Relaxed structures: Fd-3m ZnGa2O4(111) on P63/mmc WSe2(0001)

2 cells of ZnGa2O4(111) on 6 of WSe2(0001), with [1-10] along [1-100]; the film is strained by −2.9% and −2.9% in the plane and +2.0% along its normal. The learned potential PET-MAD placed the film on the substrate, for up to three pairs of terminations. DFT then relaxed up to 6 Å on each side of the interface, with the rest of the substrate held and the rest of the film rigid, and the same atoms of each slab alone.

The interface (32 Ga, 64 O, 48 Se, 24 W and 16 Zn atoms), relaxed in r2SCAN+rVV10:
184
Lattice="0 5.7146 0 -9.8979 0 0 0 0 57.6" pbc="T T F"
Se -8.242 0.946 6.583
Se -4.942 0.946 6.583
Se -1.643 0.946 6.583
Se -9.892 3.803 6.583
Se -6.592 3.803 6.583
Se -3.293 3.803 6.583
W -9.894 1.898 8.246
W -6.595 1.898 8.246
W -3.296 1.898 8.246
W -8.245 4.755 8.246
W -4.945 4.755 8.246
W -1.646 4.755 8.246
Se -8.245 0.945 9.906
Se -4.945 0.945 9.906
Se -1.646 0.945 9.906
Se -9.894 3.803 9.906
Se -6.595 3.803 9.906
Se -3.296 3.803 9.906
Se -6.599 1.905 13.222
Se -3.299 1.905 13.222
Se 0 1.905 13.222
Se -8.248 4.762 13.222
Se -4.949 4.762 13.222
Se -1.65 4.762 13.222
W -8.248 0.952 14.889
W -4.949 0.952 14.889
W -1.65 0.952 14.889
W -6.599 3.81 14.889
W -3.299 3.81 14.889
W 0 3.81 14.889
Se -6.599 1.905 16.555
Se -3.299 1.905 16.555
Se 0 1.905 16.555
Se -8.248 4.762 16.555
Se -4.949 4.762 16.555
Se -1.65 4.762 16.555
Se -8.248 0.952 19.764
Se -4.949 0.952 19.764
Se -1.65 0.952 19.764
Se -6.599 3.81 19.764
Se -3.299 3.81 19.764
Se 0 3.81 19.764
W -6.599 1.905 21.43
W -3.299 1.905 21.43
W 0 1.905 21.43
W -8.248 4.762 21.43
W -4.949 4.762 21.43
W -1.65 4.762 21.43
Se -8.248 0.952 23.097
Se -4.949 0.952 23.097
Se -1.65 0.952 23.097
Se -6.599 3.81 23.097
Se -3.299 3.81 23.097
Se 0 3.81 23.097
Se -8.274 2.836 26.34
Se -4.904 2.836 26.367
Se -1.642 2.843 26.411
Se -6.588 5.699 26.401
Se -3.256 5.705 26.376
Se -0.027 5.705 26.394
W -6.609 1.967 28.01
W -8.298 4.7 28.02
W -4.863 4.731 28.026
W -9.887 1.902 28.068
W -3.273 1.869 28.073
W -1.659 4.739 28.083
Se -6.591 5.708 29.528
Se -8.25 2.847 29.749
Se -4.932 2.843 29.697
Se -9.896 5.697 29.713
Se -1.638 2.832 29.796
Se -3.28 5.694 29.776
Ga -6.598 5.691 31.867
Zn -4.865 2.833 32.468
Zn -0.067 5.685 32.48
O -5.85 1.3 32.824
O -0.863 1.536 32.807
O -3.132 2.829 32.828
O -0.864 4.121 32.807
O -5.849 4.365 32.821
O -8.112 5.687 32.833
O -8.174 2.829 33.014
O -3.351 5.687 32.96
Ga -2.436 1.405 33.88
Ga -0.007 2.829 33.884
Ga -2.436 4.253 33.881
Ga -7.454 1.447 34.111
Ga -7.454 4.213 34.109
Ga -4.856 5.688 34.108
O -1.629 2.829 35.01
O -6.58 5.687 35.022
O -1.789 5.686 35.149
O -4.036 1.294 35.203
O -9.004 1.515 35.214
O -6.694 2.83 35.239
O -9.004 4.144 35.213
O -4.036 4.365 35.203
Zn -0.039 5.686 35.922
Zn -4.888 2.829 35.953
Ga -8.274 2.83 36.487
Ga -3.247 5.687 36.451
Zn -1.643 2.829 36.955
Zn -6.581 5.687 37.035
O -2.538 1.28 37.741
O -7.484 1.522 37.742
O -9.744 2.832 37.74
O -7.487 4.138 37.741
O -2.535 4.38 37.742
O -4.795 5.689 37.74
O -4.94 2.83 37.862
O -9.889 5.688 37.862
Ga -9.065 1.402 38.914
Ga -4.113 1.403 38.915
Ga -6.589 2.83 38.915
Ga -9.062 4.26 38.915
Ga -4.116 4.26 38.914
Ga -1.64 5.687 38.915
O -8.238 2.83 39.968
O -3.289 5.687 39.968
O -0.744 1.281 40.087
O -5.689 1.524 40.089
O -3.434 2.83 40.089
O -5.693 4.139 40.087
O -0.74 4.381 40.089
O -8.383 5.688 40.089
Zn -1.641 2.831 40.809
Zn -6.59 5.689 40.809
Ga -4.94 2.831 41.366
Ga -9.889 5.688 41.366
Zn -8.237 2.83 41.922
Zn -3.288 5.688 41.922
O -9.137 1.28 42.643
O -4.185 1.522 42.643
O -6.445 2.832 42.642
O -4.188 4.138 42.643
O -9.134 4.38 42.643
O -1.496 5.689 42.642
O -1.641 2.83 42.764
O -6.59 5.688 42.764
Ga -5.766 1.402 43.816
Ga -0.814 1.403 43.817
Ga -3.29 2.83 43.816
Ga -5.763 4.26 43.817
Ga -0.817 4.26 43.816
Ga -8.239 5.687 43.816
O -4.939 2.83 44.869
O -9.888 5.687 44.869
O -7.343 1.281 44.989
O -2.39 1.524 44.991
O -0.135 2.83 44.991
O -2.394 4.139 44.989
O -7.339 4.381 44.991
O -5.084 5.688 44.991
Zn -8.247 2.832 45.734
Zn -3.285 5.689 45.773
Ga -1.668 2.832 46.288
Ga -6.564 5.69 46.265
Zn -4.896 2.833 46.822
Zn -0.032 5.69 46.787
O -5.848 1.297 47.514
O -0.864 1.517 47.518
O -3.135 2.83 47.544
O -0.865 4.147 47.516
O -5.848 4.367 47.515
O -8.138 5.69 47.53
O -3.307 5.688 47.689
O -8.239 2.833 47.768
Ga -7.366 1.361 48.679
Ga -0.072 2.832 48.661
Ga -7.368 4.305 48.681
Ga -2.5 1.402 48.828
Ga -2.501 4.261 48.828
Ga -4.921 5.688 48.834
O -1.591 2.833 49.736
O -6.637 5.69 49.724
O -1.796 5.688 49.838
O -4.075 1.279 49.865
O -4.076 4.38 49.865
O -8.966 1.51 49.997
O -6.708 2.832 49.996
O -8.966 4.153 50.002
Zn -0.081 5.689 50.208
Zn -4.837 2.829 50.298
Ga -8.225 2.831 50.998

The strained slab of Fd-3m ZnGa2O4(111) alone (32 Ga, 64 O and 16 Zn atoms), relaxed in r2SCAN+rVV10:
112
Lattice="0 5.7146 0 -9.8979 0 0 0 0 33.6" pbc="T T F"
Ga -6.599 5.685 7.172
Zn -4.84 2.828 7.939
Zn -0.089 5.685 7.883
O -5.853 1.295 8.158
O -5.853 4.361 8.158
O -8.121 5.686 8.162
O -0.856 1.519 8.313
O -3.127 2.828 8.337
O -0.856 4.137 8.313
O -8.198 2.828 8.439
O -3.332 5.685 8.426
Ga -2.439 1.401 9.362
Ga -0.004 2.828 9.365
Ga -2.438 4.255 9.363
Ga -7.456 1.446 9.486
Ga -7.456 4.21 9.485
Ga -4.856 5.686 9.506
O -6.585 5.686 10.392
O -1.623 2.828 10.487
O -4.059 1.286 10.647
O -8.978 1.506 10.649
O -6.687 2.828 10.631
O -8.978 4.151 10.649
O -4.059 4.371 10.647
O -1.792 5.686 10.625
Zn -4.897 2.828 11.386
Zn -0.029 5.686 11.358
Ga -8.257 2.829 11.912
Ga -3.26 5.686 11.893
Zn -1.639 2.829 12.414
Zn -6.577 5.686 12.446
O -2.534 1.28 13.177
O -7.48 1.521 13.178
O -9.74 2.831 13.176
O -7.483 4.137 13.177
O -2.531 4.379 13.178
O -4.791 5.688 13.176
O -4.936 2.829 13.298
O -9.885 5.687 13.298
Ga -9.06 1.401 14.35
Ga -4.109 1.402 14.351
Ga -6.585 2.829 14.35
Ga -9.058 4.259 14.351
Ga -4.112 4.259 14.35
Ga -1.636 5.686 14.35
O -8.234 2.829 15.404
O -3.285 5.686 15.404
O -0.74 1.28 15.523
O -5.685 1.523 15.525
O -3.43 2.829 15.525
O -5.689 4.138 15.523
O -0.736 4.38 15.525
O -8.379 5.686 15.525
Zn -1.637 2.83 16.244
Zn -6.586 5.688 16.244
Ga -4.935 2.83 16.802
Ga -9.884 5.687 16.802
Zn -8.233 2.829 17.358
Zn -3.284 5.687 17.358
O -9.133 1.28 18.078
O -4.181 1.521 18.079
O -6.441 2.831 18.077
O -4.184 4.137 18.078
O -9.13 4.379 18.079
O -1.492 5.688 18.077
O -1.637 2.829 18.2
O -6.585 5.687 18.2
Ga -5.761 1.401 19.252
Ga -0.81 1.402 19.253
Ga -3.286 2.829 19.252
Ga -5.759 4.259 19.253
Ga -0.812 4.259 19.252
Ga -8.235 5.686 19.252
O -4.935 2.829 20.305
O -9.884 5.686 20.305
O -7.338 1.28 20.425
O -2.386 1.523 20.427
O -0.131 2.829 20.426
O -2.389 4.138 20.425
O -7.335 4.38 20.427
O -5.08 5.686 20.426
Zn -8.243 2.831 21.17
Zn -3.281 5.688 21.209
Ga -1.664 2.831 21.724
Ga -6.559 5.689 21.7
Zn -0.027 5.689 22.223
Zn -4.891 2.832 22.257
O -5.844 1.296 22.949
O -0.86 1.516 22.953
O -3.13 2.829 22.98
O -0.861 4.146 22.952
O -5.844 4.365 22.951
O -8.134 5.689 22.966
O -3.302 5.687 23.125
O -8.235 2.832 23.204
Ga -7.361 1.36 24.115
Ga -0.068 2.831 24.097
Ga -7.364 4.304 24.117
Ga -2.496 1.401 24.264
Ga -2.497 4.26 24.264
Ga -4.917 5.687 24.27
O -1.586 2.832 25.172
O -6.633 5.689 25.159
O -4.071 1.278 25.301
O -4.072 4.379 25.301
O -1.792 5.687 25.274
O -8.962 1.509 25.433
O -6.704 2.831 25.432
O -8.961 4.152 25.437
Zn -0.077 5.688 25.643
Zn -4.833 2.828 25.733
Ga -8.221 2.83 26.433
